Relaxed structures: Cmcm SnSe(010) on I-42m Cu2CdSiTe4(001)

2 cells of SnSe(010) on 1 of Cu2CdSiTe4(001), with [10-1] along [100]; the film is strained by +2.3% and +1.7% in the plane and −0.7% along its normal. The learned potential PET-MAD placed the film on the substrate, for up to three pairs of terminations. DFT then relaxed up to 6 Å on each side of the interface, with the rest of the substrate held and the rest of the film rigid, and the same atoms of each slab alone.

The interface (4 Cd, 8 Cu, 16 Se, 4 Si, 16 Sn and 16 Te atoms), relaxed in r2SCAN+rVV10:
64
Lattice="6.1193 0 0 0 6.1193 0 0 0 60.48" pbc="T T F"
Cu 3.054 0.032 7.938
Te 4.938 1.543 7.946
Te 1.202 4.6 7.942
Cd 3.054 3.055 9.482
Si 6.117 0.001 9.578
Te 4.691 4.713 11.146
Te 1.423 1.406 11.152
Cu 3.06 0 12.5
Cu 0 3.06 12.5
Te 4.465 1.655 13.856
Te 1.655 4.465 13.856
Cd 0 0 15.447
Si 3.06 3.06 15.447
Te 1.655 1.655 17.038
Te 4.465 4.465 17.038
Cu 3.06 0 18.394
Cu 0 3.06 18.394
Te 4.714 1.405 19.75
Te 1.405 4.714 19.75
Si 0 0 21.341
Cd 3.06 3.06 21.341
Te 1.405 1.405 22.932
Te 4.714 4.714 22.932
Cu 3.06 0 24.288
Cu 0 3.06 24.288
Te 4.497 1.638 25.64
Te 1.644 4.463 25.639
Si 3.071 3.048 27.198
Cd 6.11 6.086 27.289
Te 1.811 1.541 28.823
Te 4.286 4.567 28.843
Cu 0.069 3.152 29.508
Sn 3.503 0.587 31.957
Sn 0.687 3.687 31.989
Se 0.704 0.312 32.207
Se 3.394 3.369 32.29
Se 0.328 3.352 34.641
Se 3.737 0.3 34.682
Sn 0.391 0.568 34.916
Sn 3.656 3.643 34.974
Sn 2.185 1.874 37.892
Sn 5.244 4.933 37.892
Se 5.249 1.876 38.095
Se 2.189 4.935 38.095
Se 2.189 1.877 40.58
Se 5.249 4.936 40.58
Sn 5.244 1.878 40.785
Sn 2.184 4.937 40.785
Sn 3.715 0.344 43.722
Sn 0.655 3.403 43.722
Se 0.659 0.346 43.926
Se 3.719 3.405 43.926
Se 3.719 0.347 46.411
Se 0.659 3.407 46.411
Sn 0.655 0.348 46.615
Sn 3.714 3.408 46.615
Sn 2.031 1.79 49.605
Sn 5.091 4.85 49.605
Se 5.331 1.995 49.846
Se 2.272 5.054 49.846
Se 2.28 2.004 52.289
Se 5.34 5.063 52.289
Sn 5.125 1.784 52.535
Sn 2.066 4.844 52.535

The strained slab of Cmcm SnSe(010) alone (16 Se and 16 Sn atoms), relaxed in r2SCAN+rVV10:
32
Lattice="6.1193 0 0 0 6.1193 0 0 0 33.6" pbc="T T F"
Sn 3.804 0.608 6.545
Sn 0.529 3.664 6.55
Se 0.485 0.341 6.78
Se 3.853 3.399 6.791
Se 3.559 0.342 9.222
Se 0.781 3.406 9.23
Sn 0.739 0.611 9.466
Sn 3.578 3.675 9.48
Sn 2.305 1.891 12.443
Sn 5.364 4.951 12.443
Se 5.369 1.893 12.647
Se 2.309 4.953 12.647
Se 2.309 1.895 15.132
Se 5.369 4.954 15.132
Sn 5.364 1.895 15.336
Sn 2.305 4.955 15.336
Sn 3.835 0.361 18.274
Sn 0.775 3.421 18.274
Se 0.779 0.363 18.477
Se 3.839 3.423 18.477
Se 3.839 0.365 20.963
Se 0.779 3.424 20.963
Sn 0.775 0.366 21.167
Sn 3.834 3.425 21.167
Sn 2.151 1.808 24.157
Sn 5.211 4.868 24.157
Se 5.451 2.012 24.398
Se 2.392 5.072 24.398
Se 2.4 2.021 26.841
Se 5.46 5.081 26.841
Sn 5.245 1.802 27.086
Sn 2.186 4.861 27.086
